Relaxed structures from a DFT study of a free-standing 0.78 nm thick (100) film of Pt (Fm-3m); 4 atomic layers

They can include metastable forms, forms that only their symmetry keeps from distorting, and reference structures, such as a clean host or a free molecule. Many lattices were held, and may come from another functional.

A film (4 Pt atoms), relaxed in PBEsol:
4
Lattice="2.7698 0 0 0 2.7698 0 0 0 20.9" pbc="T T F"
Pt 1.385 1.385 7.585
Pt 0 0 9.485
Pt 1.385 1.385 11.415
Pt 0 0 13.315
